Relaxed structures from a DFT study of an O vacancy near the interface of HfO2/SiO2 on Si(001)

They can include metastable forms and reference structures, such as a clean host or a free molecule. Learned potentials proposed many of the starting structures, and made any amorphous part.

A periodic cell (H8Hf66O259Si244), relaxed in HSE06:
577
Lattice="10.8885 10.8885 0 -10.8885 10.8885 0 1.0762 -0.3654 37.9438" pbc="T T T"
O -2.561 8.114 0.196
Si -1.423 9.271 0.247
O -8.028 13.611 0.158
O 2.863 13.616 0.155
O -2.562 18.998 0.208
Si -6.852 14.735 0.287
Si 4.04 14.74 0.287
Si -1.42 20.151 0.262
Si 1.602 1.726 0.427
Si 2.009 7.054 0.366
Si -6.777 9.392 0.427
Si 4.11 9.388 0.424
Si 1.604 12.619 0.422
Si 2.013 17.943 0.367
Si -3.679 6.975 0.487
Si -3.683 17.861 0.495
Si -1.704 3.572 0.621
Si -3.38 12.683 0.574
Si 7.512 12.685 0.581
Si -1.707 14.461 0.617
Si 0.247 8.152 1.534
Si 0.25 19.034 1.543
Si -8.054 10.941 1.626
Si 2.835 10.942 1.619
Si 3.028 5.46 1.71
Si -5.247 8.192 1.742
Si 5.639 8.193 1.745
Si -2.402 10.903 1.708
Si 8.487 10.901 1.712
Si -5.213 13.668 1.66
Si 5.677 13.67 1.661
Si 3.031 16.351 1.712
Si -2.574 5.388 1.795
Si -2.576 16.273 1.798
Si 0.107 2.761 1.859
Si 0.106 13.652 1.854
Si -1.097 6.797 2.986
Si -9.357 9.531 2.996
Si 1.53 9.534 2.99
Si -3.849 9.571 3.041
Si 7.038 9.57 3.043
Si -6.612 12.267 2.979
Si 4.276 12.267 2.976
Si -1.097 17.681 2.99
Si 1.565 4.159 3.065
Si -6.542 6.801 3.12
Si 4.343 6.799 3.12
Si 1.564 15.048 3.063
Si -1.102 1.289 3.189
Si -3.959 4.111 3.153
Si -1.101 12.179 3.185
Si -3.961 14.996 3.155
Si -2.537 2.708 4.429
Si 0.216 5.491 4.431
Si -7.973 8.189 4.379
Si -2.479 8.164 4.362
Si 2.913 8.19 4.376
Si -5.253 10.914 4.378
Si 5.634 10.915 4.378
Si -7.957 13.628 4.374
Si -2.537 13.595 4.428
Si 2.931 13.628 4.371
Si 0.216 16.377 4.434
Si -2.48 19.051 4.364
Si -5.243 5.468 4.53
Si -10.629 10.833 4.491
Si 0.26 10.835 4.487
Si -5.244 16.355 4.529
Si -1.153 4.092 5.762
Si 4.255 4.081 5.797
Si -3.828 6.835 5.794
Si 1.57 6.846 5.771
Si -6.6 9.542 5.752
Si -1.149 9.497 5.786
Si 4.287 9.543 5.75
Si -9.28 12.259 5.779
Si -3.903 12.252 5.771
Si 1.608 12.259 5.777
Si 6.984 12.252 5.771
Si -1.153 14.978 5.763
Si 4.254 14.969 5.794
Si -3.829 17.723 5.795
Si 1.571 17.732 5.772
Si -1.15 20.383 5.788
Si 0.215 2.728 7.12
Si 2.912 5.473 7.125
Si -5.225 8.19 7.127
Si 5.662 8.19 7.126
Si -2.522 10.885 7.103
Si 2.953 10.905 7.149
Si 8.364 10.885 7.103
Si -5.248 13.617 7.131
Si 0.215 13.615 7.121
Si 5.638 13.616 7.13
Si 2.912 16.359 7.126
Si -2.494 5.448 7.153
Si 0.209 8.159 7.155
Si -7.934 10.905 7.151
Si -2.494 16.335 7.154
Si 0.209 19.044 7.156
Si -1.172 1.361 8.462
Si -3.889 4.081 8.485
Si 1.562 4.115 8.476
Si -6.592 6.808 8.479
Si -1.143 6.806 8.524
Si 4.296 6.81 8.479
Si -9.315 9.527 8.487
Si -3.858 9.546 8.489
Si 1.573 9.53 8.488
Si 7.027 9.546 8.49
Si -1.17 12.25 8.464
Si -6.572 12.266 8.513
Si 4.315 12.266 8.513
Si -3.886 14.97 8.488
Si 1.562 15.001 8.478
Si -1.143 17.693 8.526
Si 2.955 2.785 9.822
Si -5.241 5.444 9.849
Si 5.65 5.446 9.849
Si -7.935 8.178 9.847
Si 2.954 8.181 9.847
Si 0.17 10.869 9.817
Si 11.057 10.866 9.814
Si -2.537 13.595 9.844
Si 8.347 13.594 9.84
Si 2.953 13.671 9.826
Si 0.211 5.441 9.872
Si -2.52 8.177 9.865
Si 8.366 8.175 9.865
Si -5.191 10.91 9.858
Si 5.694 10.91 9.859
Si 0.212 16.328 9.874
Si 1.564 1.378 11.053
Si 1.563 12.266 11.062
Si -1.205 4.084 11.177
Si -3.9 6.816 11.203
Si 1.586 6.82 11.204
Si 6.988 6.816 11.208
Si -6.529 9.53 11.185
Si 4.356 9.532 11.189
Si 9.706 9.536 11.25
Si -1.199 14.972 11.186
Si 1.587 17.706 11.206
Si 4.316 4.105 11.257
Si -1.181 9.538 11.251
Si -3.86 12.245 11.274
Si 7.026 12.245 11.274
Si 4.315 14.992 11.258
Si 0.172 2.652 12.408
Si -7.918 10.974 12.381
Si 2.967 10.971 12.392
Si 0.177 13.541 12.424
Si -2.551 5.463 12.554
Si 2.966 5.517 12.592
Si -5.205 8.175 12.622
Si 0.22 8.172 12.563
Si 5.682 8.178 12.625
Si -5.212 13.617 12.642
Si 5.675 13.616 12.644
Si -2.548 16.352 12.56
Si 2.965 16.401 12.596
Si 0.219 19.06 12.563
Si -2.557 10.847 12.684
Si 8.33 10.846 12.683
Si 1.526 4.042 13.68
Si -9.217 9.604 13.718
Si 1.667 9.601 13.732
Si 1.532 14.93 13.701
Si -1.161 6.816 13.911
Si -6.611 12.202 13.911
Si -1.102 12.208 13.912
Si 4.277 12.202 13.918
Si 9.788 12.21 13.902
Si -1.158 17.705 13.919
Si -6.632 6.914 14.039
Si 4.25 6.92 14.041
Si -3.875 15.01 14.005
Si 7.012 15.013 14.003
Si -3.884 9.477 14.137
Si 7.006 9.477 14.142
Si 2.615 2.52 15.041
Si 0.043 5.178 15.043
Si 0.563 0.184 15.134
Si 2.62 13.404 15.062
Si 0.041 16.066 15.056
Si -2.163 2.968 15.158
Si -7.608 8.774 15.192
Si 3.277 8.778 15.21
Si -5.792 10.401 15.212
Si 5.098 10.402 15.218
Si 0.559 11.069 15.15
Si -2.167 13.853 15.169
Si -5.031 5.759 15.31
Si 5.856 5.762 15.299
Si -2.648 7.843 15.452
Si 8.242 7.842 15.461
O 1.562 1.393 15.582
O -1.05 4.082 15.641
O 1.56 12.279 15.587
O -1.055 14.97 15.649
O -3.827 6.763 15.754
O 7.061 6.762 15.75
H 0.829 5.8 16.13
H 0.819 16.688 16.149
O 3.032 3.352 16.372
O 3.038 14.203 16.412
O -2.725 13.082 16.495
O 8.163 13.089 16.485
O 0.312 21.127 16.526
O 0.318 10.252 16.553
H -5.516 10.827 16.613
H 5.377 10.829 16.618
O 5.137 5.386 16.71
O 2.498 8.668 16.681
O 5.145 16.267 16.723
O 2.493 19.538 16.656
O -1.975 8.098 16.936
O -1.984 18.975 16.953
Si 1.289 9.372 17.529
Si 1.286 20.246 17.498
Si 2.576 3.399 17.922
O -4.43 14.403 17.908
O 6.453 14.386 17.919
O -0.849 5.929 17.983
Si -3.032 13.592 17.998
Si 7.863 13.595 17.989
Si 2.574 14.273 17.959
O -0.857 16.809 18.006
O 1.061 4 18.064
Si 5.314 4.631 18.116
O 1.057 14.881 18.078
Si 5.315 15.512 18.131
Si -1.099 7.516 18.183
O 0.338 8.256 18.209
Si -1.095 18.399 18.194
O 0.344 19.135 18.194
O -1.676 3.492 18.463
O -8.234 12.796 18.511
O -1.678 14.368 18.477
O 3.817 4.21 18.608
Si -0.397 4.505 18.629
O 2.64 12.799 18.591
O 3.818 15.096 18.626
Si -0.4 15.383 18.649
O -8.93 10.268 18.651
O 1.96 10.271 18.694
O 7.52 12.356 18.94
O -3.41 12.365 18.952
O -4.936 5.535 19.308
O 5.944 5.552 19.29
Si -8.832 11.66 19.467
Si 2.046 11.651 19.542
O -1.875 7.752 19.614
O -1.842 18.659 19.638
O 0.559 1.282 19.856
O 0.541 12.139 19.925
O -4.238 10.072 19.992
O 6.693 10.067 19.968
O -0.192 4.726 20.205
Si 7.557 11.427 20.245
O -0.192 15.603 20.223
Si -3.372 11.43 20.255
O -1.784 11.14 20.485
O 9.146 11.139 20.483
Si -4.514 5.17 20.83
O -7.951 11.495 20.805
Si -4.516 16.066 20.808
O 2.911 11.483 20.887
Si -0.468 1.036 21.053
O -3.077 4.505 21.121
Si -0.52 11.911 21.095
O -3.077 15.418 21.105
Si -1.694 7.982 21.213
Si -1.689 18.878 21.241
Hf -4.903 8.791 21.322
Hf 5.998 8.793 21.282
O -5.622 15.038 21.434
O -4.504 6.644 21.523
O 6.358 6.651 21.504
O 5.252 15.053 21.461
O -0.521 8.931 21.592
O -3.853 12.115 21.628
O 7.07 12.109 21.614
O 3.254 5.768 21.665
O -6.754 8.207 21.727
O 3.213 16.648 21.715
O -0.556 19.85 21.68
Hf -1.176 4.469 21.828
Hf -1.185 15.341 21.844
O -0.828 2.413 21.906
O 4.152 8.239 21.893
O -0.867 13.297 21.933
O -3.028 8.544 22.049
O 7.838 8.545 22.039
O 2.82 3.167 22.147
O -1.578 6.564 22.054
O 1.558 7.706 22.145
O -1.577 17.459 22.071
Si 3.876 4.371 22.188
O 2.826 14.047 22.214
Si 3.867 15.266 22.228
O 1.563 18.627 22.161
O 0.242 0.301 22.313
Si 3.016 7.193 22.37
O 0.113 11.153 22.381
Si 3.03 18.114 22.355
O -5.486 10.244 22.611
O 5.425 10.258 22.555
Hf -7.769 11.932 22.709
Hf 3.108 11.934 22.805
Hf 0.683 9.222 23.131
Hf 0.723 20.146 23.146
O 0.383 4.826 23.157
O 0.373 15.709 23.162
Hf -3.3 6.638 23.331
O -8.243 9.985 23.317
O 2.574 9.955 23.288
Hf -3.321 17.516 23.325
Hf 6.572 11.749 23.499
Hf -4.328 11.755 23.517
O -6.054 12.798 23.546
O 4.89 12.839 23.555
O 1.613 1.82 23.75
O 1.545 12.707 23.74
O 3.838 4.59 23.845
O -4.415 5.013 23.835
O -4.435 15.893 23.843
Hf -0.438 1.554 23.948
O 3.834 15.495 23.883
O -2.025 4.873 23.98
O 3.349 7.205 24.04
O -4.994 7.626 24.048
O 5.875 7.605 24.047
Hf -0.482 12.408 24.011
O -2.503 12.886 24.015
O 8.412 12.876 23.992
O -2.048 15.766 23.956
O 3.381 18.169 24.034
Hf 4.443 9.19 24.1
Hf 1.843 3.838 24.167
Hf -6.409 9.249 24.235
Hf 1.816 14.723 24.195
O 0.574 7.802 24.648
O 10.638 10.615 24.713
Hf -0.47 16.942 24.73
O 0.574 18.742 24.675
Hf -0.437 6.014 24.769
O -2.129 7.416 24.806
O -0.316 10.564 24.768
O -2.172 18.335 24.778
O -4.531 10.145 24.887
O 6.204 10.165 24.868
Hf 5.028 5.926 24.998
O 3.692 11.256 25.031
Hf -3.407 14.509 25.034
Hf 7.501 14.494 25.014
Hf 5.044 16.821 24.988
O -7.059 11.161 25.167
O 0.103 3.079 25.256
O 0.095 13.967 25.279
O 1.401 5.485 25.457
O -4.357 12.595 25.514
O 6.572 12.572 25.512
O 1.371 16.398 25.455
Hf -6.388 13.11 25.712
Hf 4.528 13.102 25.688
O 2.678 3.037 25.889
O 2.7 13.897 25.9
Hf 2.165 7.343 26.005
O 3.716 8.8 25.996
O -5.33 14.914 25.974
O 5.593 14.902 25.957
Hf 2.164 18.227 26.017
O -7.141 8.771 26.119
O -4.202 6.265 26.33
O 6.682 6.292 26.336
O 3.752 6.051 26.521
O 8.6 9.767 26.495
O 3.749 16.917 26.496
O -1.116 16.895 26.606
O -0.976 6.058 26.725
Hf 6.819 10.644 26.718
Hf -3.841 10.675 26.686
O 1.45 0.762 26.826
Hf -2.569 7.546 26.778
Hf 8.292 7.59 26.776
O 1.31 9.157 26.82
Hf -0.501 10.356 26.806
Hf 10.53 10.405 26.772
O -2.881 3.77 26.908
Hf 2.971 10.504 26.861
O 1.399 11.673 26.852
O -2.928 14.673 26.925
O 1.298 20.021 26.881
Hf -7.844 10.509 26.979
O -1.031 12.334 27.032
O 9.919 12.321 27.009
Hf 0.949 2.691 27.155
Hf 0.917 13.596 27.177
O 4.664 11.827 27.33
O -4.112 8.898 27.542
O -6.455 12.075 27.458
O 6.492 8.851 27.558
O -0.952 8.417 27.674
Hf -4.385 4.917 27.895
Hf -4.397 15.852 27.922
O -0.914 18.841 28.003
O 1.93 6.948 28.056
O 1.951 17.813 28.068
O -0.511 3.827 28.225
O 7.225 12.008 28.178
O -3.701 12.066 28.167
O -0.533 14.806 28.206
O 2.213 3.811 28.324
O 2.226 14.721 28.308
Hf 8.838 13.317 28.357
Hf -2.05 13.392 28.367
Hf 3.366 5.503 28.503
O -2.822 6.202 28.532
O 4.9 14.605 28.499
Hf 3.388 16.389 28.488
O 4.867 3.8 28.562
O -2.873 17.093 28.554
Hf -0.944 16.75 28.742
Hf -0.943 5.704 28.788
O -5.649 6.456 28.8
O 2.766 9.736 28.828
O 5.194 6.463 28.855
Hf 0.826 8.591 28.892
O -8.16 9.737 28.924
O 10.616 10.34 28.856
O -0.228 10.427 28.899
Hf 0.82 19.406 28.976
Hf -5.35 12.831 29.171
Hf 5.552 12.752 29.194
Hf -5.087 8.402 29.336
O 0.952 1.848 29.364
Hf 5.743 8.391 29.39
O 0.92 12.814 29.363
O -3.614 14.38 29.407
O 7.309 14.363 29.39
O -5.527 10.482 29.541
O 5.355 10.527 29.659
O 0.021 7.043 29.949
O 3.694 12.413 29.895
O -7.148 12.417 30.01
O 0.166 17.824 30.103
Hf 2.353 2.992 30.206
Hf 2.36 13.911 30.188
O 9.258 12.747 30.251
O -1.633 12.782 30.266
O 2.811 5.156 30.373
O -3.516 8.247 30.366
O 7.354 8.26 30.375
O 2.907 16.031 30.373
Hf -7.266 10.376 30.54
Hf 3.533 10.377 30.515
Hf 0.004 11.437 30.591
Hf 10.898 11.366 30.585
O -1.318 4.622 30.746
O 0.978 9.366 30.842
O -1.357 15.549 30.77
O -6.408 8.509 30.891
O 4.386 8.522 30.899
O 0.861 20.246 30.888
O 5.848 13.387 31.236
O -5.025 13.383 31.252
Hf -2.977 14.139 31.392
Hf 7.917 14.119 31.38
O 1.92 0.827 31.63
O 1.937 11.754 31.619
O 1.074 3.666 31.695
O 1.068 14.602 31.655
Si -3.17 8.428 31.931
Si 7.699 8.425 31.94
O 3.537 3.437 32.039
Si -0.287 4.487 31.978
Si -0.307 15.396 31.976
O -3.795 4.925 32.072
Hf 0.283 7.911 32.109
O 3.517 14.302 32.051
O -3.827 15.822 32.094
Hf 0.254 18.755 32.142
O -1.703 7.88 32.168
O 2.412 18.122 32.246
O -1.734 18.738 32.189
O 2.399 7.244 32.258
O -3.432 9.967 32.325
O 7.462 9.964 32.344
O -1.01 10.971 32.27
O 9.876 10.998 32.28
Hf 2.538 5.216 32.458
O 0.363 5.85 32.523
Si -6.06 13.5 32.508
Si 4.827 13.503 32.51
Hf 2.519 16.097 32.454
O -3.052 12.61 32.638
O 7.819 12.608 32.633
O 0.357 16.714 32.62
O -7.651 9.847 32.7
O 3.202 9.863 32.717
O -4.352 7.59 32.754
O 6.492 7.604 32.753
O 4.719 5.971 32.95
Hf -6.809 7.958 32.947
Si -2.474 11.144 32.927
Si 8.414 11.148 32.935
O -6.661 12.037 32.896
O 4.243 12.033 32.894
O 4.754 16.849 32.938
Hf 4.058 7.987 32.961
Si -8.154 11.36 33.007
Si 2.739 11.386 33.006
O -1.1 3.618 33.103
Si -4.487 5.942 33.086
Si 6.371 5.954 33.099
O -1.092 14.487 33.096
O 5.431 14.209 33.849
O 0.293 8.717 33.909
O -5.466 14.204 33.854
O 0.285 19.61 33.929
O 1.923 0.766 34.335
O 1.914 11.69 34.322
O 2.405 5.234 34.416
O 2.456 16.118 34.413
O -3.682 5.831 34.5
O -3.708 16.752 34.513
O -2.619 10.963 34.55
O 8.272 10.977 34.558
Si -0.889 3.446 34.76
O 3.417 7.638 34.815
Si -0.895 14.334 34.753
O 3.439 18.525 34.807
O 0.627 2.875 35.104
O 0.629 13.789 35.109
O -1.629 7.466 35.232
O 3.485 2.526 35.346
O -1.239 4.918 35.313
O -2.081 13.393 35.271
O 3.489 13.428 35.343
O 8.798 13.409 35.272
O -1.269 15.801 35.304
O -1.624 18.35 35.254
Si 2.438 6.482 35.437
Si -0.142 8.151 35.35
Si -5.778 13.676 35.379
Si 5.113 13.688 35.378
Si 2.462 17.369 35.432
Si -0.133 19.03 35.365
Si 1.959 1.939 35.462
Si -2.397 6.062 35.477
O -4.681 12.462 35.513
O 6.206 12.471 35.518
Si 1.959 12.852 35.461
Si -2.412 16.956 35.483
Si -3.07 12.136 35.563
Si 7.817 12.147 35.57
O 0.937 7.016 35.73
O 0.955 17.89 35.718
O -0.101 9.231 36.593
O -5.454 14.674 36.628
O 5.438 14.686 36.628
O -0.084 20.104 36.611
O 1.874 1.248 36.923
O 2.864 5.913 36.899
O 1.877 12.148 36.917
O 2.879 16.803 36.898
O -3.028 6.01 36.971
O -3.036 16.897 36.98
O -2.743 11.683 37.069
O 8.148 11.691 37.072
H -0.149 3.625 37.233
H -5.056 9.603 37.161
H 5.833 9.596 37.158
H -0.154 14.522 37.232
O -6.787 7.899 37.898
O 4.103 7.893 37.894
